Relaxed structures from a DFT study of As on Ge's site at the 30° Shockley partial in Ge (Fd-3m)

They can include metastable forms and reference structures, such as a clean host or a free molecule. Learned potentials proposed many of the starting structures, and made any amorphous part.

The host after the guest has left (Ge576), relaxed in r2SCAN with forces of up to 0.10 eV/Å left:
576
Lattice="21.4749 -19.7064 0.976 20.3655 19.7064 -0.8394 0 0 16.0607" pbc="T T T"
Ge 12.509 9.429 -0.338
Ge 28.777 10.239 -0.269
Ge 17.219 6.148 -0.164
Ge 26.499 6.959 -0.18
Ge 19.521 9.419 -0.154
Ge 26.472 9.409 -0.197
Ge 14.849 10.24 -0.221
Ge 14.872 12.711 -0.199
Ge 17.276 3.688 -0.091
Ge 24.253 3.681 -0.065
Ge 24.191 6.137 -0.13
Ge 19.542 6.959 -0.134
Ge 21.841 10.235 -0.149
Ge 21.849 12.695 -0.122
Ge 17.212 13.522 -0.132
Ge 24.165 13.514 -0.149
Ge 17.272 15.986 -0.051
Ge 24.204 15.972 -0.084
Ge 21.947 2.862 -0.044
Ge 19.614 16.81 -0.032
Ge 19.751 -0.413 0.095
Ge 15.195 0.405 0.077
Ge 22.055 0.405 0.081
Ge 19.891 -2.869 0.197
Ge 12.931 -0.429 0.155
Ge 12.968 -2.902 0.286
Ge 26.895 -2.85 0.28
Ge 29.332 -6.941 0.427
Ge 10.746 -6.306 0.458
Ge 31.667 -6.081 0.529
Ge 10.739 -3.898 0.455
Ge 31.681 -3.586 0.476
Ge 8.41 -7.032 0.586
Ge 6.14 -2.89 0.695
Ge 34.071 -2.851 0.838
Ge 32.174 0.592 0.845
Ge 6.208 -0.405 0.866
Ge 3.953 0.433 0.964
Ge 41.281 -0.423 1.114
Ge 34.351 -0.412 1.199
Ge 38.986 0.411 1.18
Ge 4.232 2.89 1.196
Ge 6.6 3.692 1.275
Ge 6.646 6.159 1.365
Ge 34.562 3.749 1.455
Ge 34.582 6.188 1.524
Ge 32.287 2.891 1.641
Ge 8.994 6.945 1.578
Ge 11.342 10.276 1.641
Ge 13.707 6.141 1.746
Ge 29.974 6.981 1.706
Ge 29.949 9.427 1.714
Ge 9.598 -0.653 1.789
Ge 11.432 2.813 1.752
Ge 13.752 3.674 1.833
Ge 27.672 6.146 1.816
Ge 16.036 6.962 1.827
Ge 16.023 9.428 1.802
Ge 18.353 10.238 1.849
Ge 25.313 10.225 1.819
Ge 25.311 12.677 1.84
Ge 18.457 2.864 1.941
Ge 25.43 2.862 1.944
Ge 20.771 3.68 1.949
Ge 27.729 3.691 1.874
Ge 20.711 6.138 1.884
Ge 23.026 6.954 1.874
Ge 23 9.41 1.856
Ge 18.37 12.702 1.877
Ge 20.696 13.518 1.893
Ge 23.074 16.807 1.946
Ge 20.751 15.978 1.967
Ge 16.285 -0.419 2.136
Ge 23.261 -0.415 2.087
Ge 30.305 -0.358 2.085
Ge 11.746 0.385 2.134
Ge 18.585 0.408 2.097
Ge 25.566 0.406 2.063
Ge 18.753 -16.82 2.189
Ge 21.077 -15.987 2.165
Ge 21.135 -13.527 2.246
Ge 21.071 -3.687 2.213
Ge 16.421 -2.877 2.227
Ge 23.386 -2.87 2.222
Ge 16.522 -12.695 2.296
Ge 23.461 -12.706 2.261
Ge 16.525 -10.242 2.328
Ge 23.481 -10.243 2.296
Ge 18.836 -9.421 2.291
Ge 25.81 -9.426 2.344
Ge 18.814 -6.965 2.28
Ge 25.804 -6.961 2.325
Ge 14.172 -6.169 2.346
Ge 21.127 -6.145 2.27
Ge 14.127 -3.713 2.291
Ge 28.107 -3.665 2.325
Ge 28.133 -6.134 2.406
Ge 9.581 -3.01 2.429
Ge 30.433 -2.804 2.417
Ge 30.489 -10.275 2.511
Ge 11.897 -9.468 2.456
Ge 11.88 -7.028 2.478
Ge 32.832 -6.943 2.577
Ge 7.253 -6.216 2.607
Ge 7.275 -3.777 2.648
Ge 35.18 -6.157 2.773
Ge 7.577 0.379 2.794
Ge 35.226 -3.69 2.862
Ge 37.586 -2.884 2.936
Ge 2.845 -0.427 2.962
Ge 0.566 0.418 3.021
Ge 37.775 -0.414 3.16
Ge 35.478 0.445 3.257
Ge 7.799 2.827 3.265
Ge 35.654 2.908 3.458
Ge 10.172 6.085 3.623
Ge 33.431 6.98 3.56
Ge 10.17 3.588 3.684
Ge 31.172 3.697 3.696
Ge 31.131 6.149 3.691
Ge 12.507 6.944 3.725
Ge 12.509 9.429 3.678
Ge 28.786 10.24 3.732
Ge 26.508 6.96 3.829
Ge 26.478 9.413 3.815
Ge 14.846 10.247 3.796
Ge 14.863 12.722 3.821
Ge 14.948 2.856 3.885
Ge 28.883 2.88 3.888
Ge 17.271 3.681 3.926
Ge 24.258 3.682 3.942
Ge 17.214 6.143 3.852
Ge 24.199 6.139 3.88
Ge 19.538 6.957 3.881
Ge 19.521 9.418 3.86
Ge 21.842 10.235 3.865
Ge 21.856 12.696 3.89
Ge 17.204 13.524 3.882
Ge 24.175 13.515 3.863
Ge 24.225 15.975 3.926
Ge 29.046 0.432 4.039
Ge 21.953 2.862 3.966
Ge 17.263 15.988 3.965
Ge 19.601 16.809 3.985
Ge 19.788 -0.414 4.095
Ge 26.745 -0.406 4.092
Ge 15.073 0.402 4.123
Ge 22.085 0.406 4.077
Ge 22.22 -16.816 4.163
Ge 17.608 -15.986 4.217
Ge 24.557 -15.983 4.186
Ge 17.593 -3.698 4.234
Ge 19.896 -2.871 4.209
Ge 12.766 -0.454 4.231
Ge 17.66 -13.528 4.293
Ge 24.618 -13.523 4.272
Ge 19.977 -12.704 4.262
Ge 26.957 -12.711 4.338
Ge 19.992 -10.243 4.296
Ge 15.362 -9.437 4.348
Ge 22.312 -9.424 4.299
Ge 15.342 -6.983 4.341
Ge 22.297 -6.964 4.287
Ge 17.648 -6.155 4.288
Ge 24.62 -6.148 4.317
Ge 24.571 -3.687 4.251
Ge 12.97 -2.903 4.307
Ge 26.892 -2.861 4.294
Ge 13.064 -10.289 4.428
Ge 26.983 -10.242 4.366
Ge 29.327 -6.945 4.444
Ge 29.321 -9.427 4.489
Ge 10.699 -6.176 4.481
Ge 31.661 -6.088 4.548
Ge 10.682 -3.712 4.486
Ge 31.673 -3.598 4.495
Ge 8.404 -7.02 4.596
Ge 6.184 -2.924 4.7
Ge 6.403 -0.457 4.815
Ge 34.05 -2.824 4.853
Ge 4.102 0.411 4.93
Ge 41.229 -0.425 5.131
Ge 34.218 -0.367 5.202
Ge 38.936 0.414 5.2
Ge 4.254 2.88 5.199
Ge 6.614 3.684 5.27
Ge 6.655 6.154 5.37
Ge 34.543 3.76 5.506
Ge 34.577 6.197 5.558
Ge 9 6.945 5.588
Ge 32.277 2.888 5.721
Ge 29.968 6.981 5.71
Ge 29.946 9.426 5.716
Ge 11.343 10.278 5.657
Ge 11.402 2.795 5.781
Ge 13.697 6.129 5.765
Ge 27.667 6.145 5.832
Ge 16.029 6.954 5.841
Ge 16.021 9.422 5.814
Ge 25.312 10.222 5.832
Ge 13.735 3.656 5.852
Ge 27.717 3.692 5.895
Ge 20.714 6.139 5.895
Ge 23.028 6.953 5.885
Ge 23 9.408 5.868
Ge 18.353 10.236 5.861
Ge 18.372 12.7 5.886
Ge 25.306 12.672 5.859
Ge 20.7 13.519 5.903
Ge 18.463 2.864 5.952
Ge 25.421 2.863 5.958
Ge 20.775 3.681 5.959
Ge 20.76 15.98 5.973
Ge 23.085 16.81 5.951
Ge 16.322 -0.421 6.102
Ge 23.242 -0.416 6.104
Ge 30.21 -0.359 6.087
Ge 18.61 0.409 6.078
Ge 25.541 0.406 6.077
Ge 18.744 -16.822 6.21
Ge 21.069 -15.986 6.181
Ge 21.068 -3.69 6.229
Ge 16.425 -2.878 6.232
Ge 23.38 -2.872 6.236
Ge 21.129 -13.526 6.262
Ge 16.518 -12.696 6.319
Ge 23.455 -12.702 6.278
Ge 16.522 -10.244 6.348
Ge 23.478 -10.241 6.311
Ge 18.833 -9.423 6.309
Ge 18.81 -6.966 6.299
Ge 25.8 -6.963 6.342
Ge 21.123 -6.148 6.287
Ge 14.133 -3.717 6.31
Ge 28.095 -3.671 6.341
Ge 11.576 0.359 6.255
Ge 11.896 -9.476 6.438
Ge 25.807 -9.427 6.361
Ge 11.885 -7.036 6.437
Ge 14.176 -6.173 6.352
Ge 28.129 -6.138 6.424
Ge 30.414 -2.802 6.427
Ge 30.491 -10.275 6.525
Ge 32.406 0.59 6.536
Ge 32.831 -6.942 6.594
Ge 7.246 -6.222 6.627
Ge 9.549 -2.999 6.577
Ge 7.254 -3.786 6.697
Ge 35.174 -6.138 6.795
Ge 35.209 -3.661 6.879
Ge 2.893 -0.421 6.916
Ge 7.399 0.418 6.914
Ge 37.584 -2.881 6.954
Ge 0.601 0.419 6.987
Ge 37.795 -0.419 7.204
Ge 9.532 -0.646 7.251
Ge 35.482 0.406 7.267
Ge 7.765 2.851 7.298
Ge 35.661 2.877 7.469
Ge 10.164 6.09 7.642
Ge 33.417 7.011 7.586
Ge 10.153 3.596 7.705
Ge 31.131 3.778 7.71
Ge 31.105 6.213 7.726
Ge 12.503 6.944 7.741
Ge 12.51 9.428 7.692
Ge 28.777 10.238 7.736
Ge 26.5 6.958 7.843
Ge 26.472 9.408 7.829
Ge 14.848 10.244 7.807
Ge 14.871 12.717 7.826
Ge 14.963 2.855 7.896
Ge 28.868 2.883 7.91
Ge 17.278 3.687 7.937
Ge 17.221 6.147 7.864
Ge 24.192 6.136 7.895
Ge 19.544 6.959 7.893
Ge 19.522 9.419 7.873
Ge 21.843 10.234 7.878
Ge 21.851 12.694 7.904
Ge 17.214 13.52 7.894
Ge 24.166 13.514 7.878
Ge 24.206 15.972 7.944
Ge 28.964 0.42 8.033
Ge 21.946 2.861 7.982
Ge 24.251 3.681 7.957
Ge 17.276 15.982 7.971
Ge 19.618 16.809 7.995
Ge 19.753 -0.414 8.116
Ge 26.686 -0.411 8.116
Ge 15.197 0.406 8.105
Ge 22.055 0.404 8.095
Ge 22.228 -16.816 8.17
Ge 17.606 -15.992 8.239
Ge 24.567 -15.987 8.189
Ge 19.891 -2.871 8.224
Ge 12.933 -0.429 8.184
Ge 17.66 -13.532 8.311
Ge 24.623 -13.526 8.279
Ge 19.976 -12.707 8.279
Ge 26.963 -12.719 8.348
Ge 19.992 -10.247 8.311
Ge 22.311 -9.426 8.316
Ge 22.295 -6.967 8.302
Ge 24.616 -6.151 8.332
Ge 17.639 -6.149 8.305
Ge 17.587 -3.692 8.25
Ge 24.563 -3.692 8.267
Ge 12.969 -2.902 8.314
Ge 26.88 -2.863 8.31
Ge 13.048 -10.25 8.45
Ge 26.985 -10.248 8.379
Ge 15.358 -9.43 8.365
Ge 15.334 -6.978 8.358
Ge 29.322 -9.43 8.504
Ge 29.325 -6.947 8.461
Ge 10.747 -6.307 8.484
Ge 10.74 -3.899 8.483
Ge 31.654 -3.592 8.506
Ge 8.41 -7.033 8.602
Ge 31.658 -6.085 8.563
Ge 6.141 -2.89 8.721
Ge 34.022 -2.808 8.883
Ge 6.208 -0.405 8.889
Ge 3.953 0.434 8.986
Ge 41.304 -0.426 9.129
Ge 39.021 0.416 9.188
Ge 4.232 2.891 9.224
Ge 34.248 -0.349 9.292
Ge 6.601 3.692 9.304
Ge 6.647 6.159 9.396
Ge 34.558 3.747 9.512
Ge 34.579 6.189 9.564
Ge 8.995 6.946 9.609
Ge 32.241 3.006 9.735
Ge 29.94 7.042 9.727
Ge 29.932 9.471 9.737
Ge 11.344 10.277 9.672
Ge 9.597 -0.652 9.818
Ge 11.432 2.813 9.781
Ge 13.709 6.139 9.775
Ge 16.026 9.425 9.828
Ge 25.313 10.227 9.846
Ge 13.753 3.673 9.862
Ge 27.708 3.7 9.914
Ge 20.712 6.139 9.912
Ge 27.658 6.155 9.85
Ge 16.038 6.96 9.854
Ge 23.027 6.954 9.902
Ge 23.001 9.411 9.884
Ge 18.356 10.236 9.877
Ge 18.374 12.698 9.903
Ge 25.311 12.678 9.867
Ge 20.701 13.517 9.921
Ge 18.458 2.864 9.97
Ge 25.413 2.869 9.976
Ge 20.773 3.681 9.977
Ge 20.757 15.976 9.995
Ge 23.079 16.807 9.974
Ge 23.224 -0.416 10.117
Ge 30.08 -0.38 10.087
Ge 18.589 0.408 10.122
Ge 25.509 0.412 10.096
Ge 18.766 -16.819 10.219
Ge 21.085 -15.985 10.194
Ge 21.066 -3.69 10.244
Ge 16.288 -0.418 10.164
Ge 11.746 0.385 10.162
Ge 21.138 -13.526 10.275
Ge 16.518 -12.694 10.331
Ge 23.463 -12.706 10.291
Ge 23.48 -10.244 10.326
Ge 18.833 -9.422 10.321
Ge 18.811 -6.966 10.31
Ge 21.123 -6.147 10.301
Ge 14.128 -3.71 10.32
Ge 16.422 -2.875 10.256
Ge 23.377 -2.872 10.253
Ge 16.523 -10.242 10.361
Ge 25.809 -9.428 10.375
Ge 25.798 -6.965 10.357
Ge 14.172 -6.165 10.375
Ge 28.126 -6.14 10.44
Ge 28.083 -3.674 10.361
Ge 30.402 -2.808 10.444
Ge 32.246 0.65 10.392
Ge 30.491 -10.274 10.542
Ge 11.893 -9.46 10.488
Ge 11.88 -7.022 10.508
Ge 9.581 -3.009 10.457
Ge 32.837 -6.942 10.604
Ge 7.253 -6.215 10.628
Ge 7.275 -3.776 10.674
Ge 35.185 -6.149 10.798
Ge 7.574 0.378 10.823
Ge 35.227 -3.677 10.874
Ge 37.604 -2.892 10.96
Ge 2.854 -0.427 10.987
Ge 0.579 0.42 11.044
Ge 37.889 -0.433 11.18
Ge 35.621 0.388 11.253
Ge 7.798 2.825 11.295
Ge 35.69 2.871 11.472
Ge 33.428 7.001 11.594
Ge 10.17 3.587 11.714
Ge 31.109 3.88 11.729
Ge 10.173 6.083 11.653
Ge 31.087 6.288 11.726
Ge 12.511 9.426 11.707
Ge 12.508 6.941 11.755
Ge 26.473 9.421 11.848
Ge 14.849 10.241 11.821
Ge 28.775 10.264 11.764
Ge 14.872 12.713 11.84
Ge 14.948 2.857 11.915
Ge 28.875 2.885 11.916
Ge 17.216 6.143 11.881
Ge 24.192 6.142 11.913
Ge 19.54 6.957 11.911
Ge 26.499 6.969 11.863
Ge 19.522 9.419 11.89
Ge 21.844 10.234 11.895
Ge 21.857 12.696 11.921
Ge 17.213 13.515 11.911
Ge 24.177 13.515 11.893
Ge 21.947 2.864 12
Ge 17.272 3.68 11.956
Ge 24.252 3.686 11.979
Ge 17.273 15.976 11.989
Ge 24.226 15.976 11.957
Ge 19.61 16.807 12.012
Ge 19.78 -0.412 12.13
Ge 26.647 -0.405 12.132
Ge 22.072 0.408 12.115
Ge 28.923 0.414 12.089
Ge 22.227 -16.814 12.194
Ge 17.624 -15.986 12.245
Ge 24.562 -15.982 12.217
Ge 19.896 -2.87 12.24
Ge 15.076 0.403 12.153
Ge 17.668 -13.527 12.32
Ge 24.622 -13.521 12.302
Ge 19.982 -12.703 12.291
Ge 19.993 -10.243 12.325
Ge 22.313 -9.424 12.33
Ge 22.294 -6.964 12.318
Ge 17.65 -6.151 12.319
Ge 24.616 -6.15 12.348
Ge 17.593 -3.695 12.265
Ge 24.562 -3.69 12.284
Ge 12.971 -2.901 12.337
Ge 26.877 -2.855 12.329
Ge 12.767 -0.452 12.26
Ge 26.96 -12.708 12.369
Ge 26.986 -10.239 12.396
Ge 15.365 -9.426 12.378
Ge 15.344 -6.973 12.371
Ge 13.067 -10.271 12.461
Ge 29.325 -9.424 12.52
Ge 29.333 -6.939 12.474
Ge 10.698 -6.17 12.511
Ge 10.682 -3.707 12.517
Ge 31.68 -3.586 12.517
Ge 8.398 -7.003 12.628
Ge 31.67 -6.081 12.572
Ge 6.187 -2.927 12.731
Ge 6.401 -0.459 12.847
Ge 34.075 -2.841 12.887
Ge 4.099 0.41 12.965
Ge 32.301 0.651 12.987
Ge 41.266 -0.427 13.165
Ge 38.997 0.416 13.221
Ge 4.254 2.879 13.232
Ge 34.46 -0.408 13.258
Ge 6.615 3.684 13.301
Ge 6.656 6.154 13.401
Ge 34.582 3.76 13.503
Ge 34.591 6.201 13.58
Ge 9.001 6.944 13.619
Ge 32.278 3.005 13.659
Ge 11.344 10.277 13.685
Ge 11.402 2.795 13.812
Ge 13.697 6.128 13.796
Ge 29.939 7.043 13.755
Ge 16.022 9.421 13.844
Ge 29.933 9.472 13.758
Ge 13.735 3.655 13.883
Ge 27.719 3.697 13.924
Ge 20.713 6.14 13.928
Ge 27.659 6.153 13.866
Ge 16.03 6.953 13.872
Ge 23.026 6.954 13.92
Ge 22.999 9.41 13.902
Ge 18.354 10.234 13.894
Ge 25.31 10.225 13.867
Ge 18.374 12.699 13.921
Ge 25.305 12.675 13.892
Ge 20.701 13.518 13.935
Ge 30.277 -0.335 14.048
Ge 18.461 2.866 13.985
Ge 25.419 2.867 13.995
Ge 20.774 3.682 13.995
Ge 20.759 15.979 14.006
Ge 23.084 16.81 13.984
Ge 16.32 -0.419 14.135
Ge 23.221 -0.415 14.149
Ge 18.609 0.41 14.115
Ge 25.512 0.411 14.131
Ge 18.762 -16.816 14.233
Ge 21.082 -15.981 14.213
Ge 21.136 -13.521 14.292
Ge 16.528 -12.687 14.341
Ge 23.461 -12.697 14.309
Ge 23.483 -10.235 14.342
Ge 18.837 -9.419 14.338
Ge 18.812 -6.962 14.33
Ge 21.125 -6.146 14.319
Ge 14.133 -3.712 14.342
Ge 21.067 -3.687 14.262
Ge 16.426 -2.876 14.264
Ge 23.379 -2.871 14.272
Ge 11.576 0.359 14.285
Ge 16.527 -10.235 14.376
Ge 25.814 -9.418 14.392
Ge 25.809 -6.952 14.371
Ge 14.178 -6.167 14.383
Ge 28.111 -3.646 14.371
Ge 11.895 -9.464 14.47
Ge 11.885 -7.027 14.469
Ge 28.14 -6.12 14.451
Ge 30.446 -2.783 14.453
Ge 30.492 -10.276 14.555
Ge 32.835 -6.943 14.621
Ge 9.549 -2.999 14.609
Ge 7.245 -6.222 14.666
Ge 7.253 -3.785 14.733
Ge 35.187 -6.165 14.817
Ge 35.235 -3.7 14.9
Ge 7.396 0.417 14.947
Ge 37.599 -2.894 14.978
Ge 2.894 -0.421 14.959
Ge 0.603 0.418 15.033
Ge 37.845 -0.431 15.206
Ge 9.531 -0.646 15.283
Ge 35.574 0.402 15.315
Ge 7.764 2.85 15.329
Ge 35.676 2.879 15.484
Ge 33.427 7.017 15.603
Ge 10.152 3.595 15.736
Ge 31.159 3.782 15.733
Ge 10.164 6.089 15.672
Ge 31.116 6.218 15.716
Ge 12.502 6.944 15.772
Ge 14.961 2.856 15.928
Ge 28.894 2.878 15.926
Ge 26.741 -0.397 16.122
Ge 29.064 0.419 16.085
Ge 22.23 -16.816 16.204
Ge 24.568 -15.986 16.222
Ge 17.617 -15.988 16.26
Ge 17.665 -13.527 16.336
Ge 24.625 -13.524 16.31
Ge 19.981 -12.703 16.308
Ge 19.996 -10.242 16.342
Ge 22.315 -9.422 16.346
Ge 22.301 -6.961 16.333
Ge 17.641 -6.147 16.336
Ge 17.587 -3.69 16.282
Ge 24.575 -3.683 16.297
Ge 26.965 -12.717 16.378
Ge 26.988 -10.245 16.409
Ge 15.363 -9.426 16.393
Ge 15.335 -6.974 16.389
Ge 24.623 -6.144 16.363
Ge 13.054 -10.244 16.475
Ge 29.324 -9.426 16.533
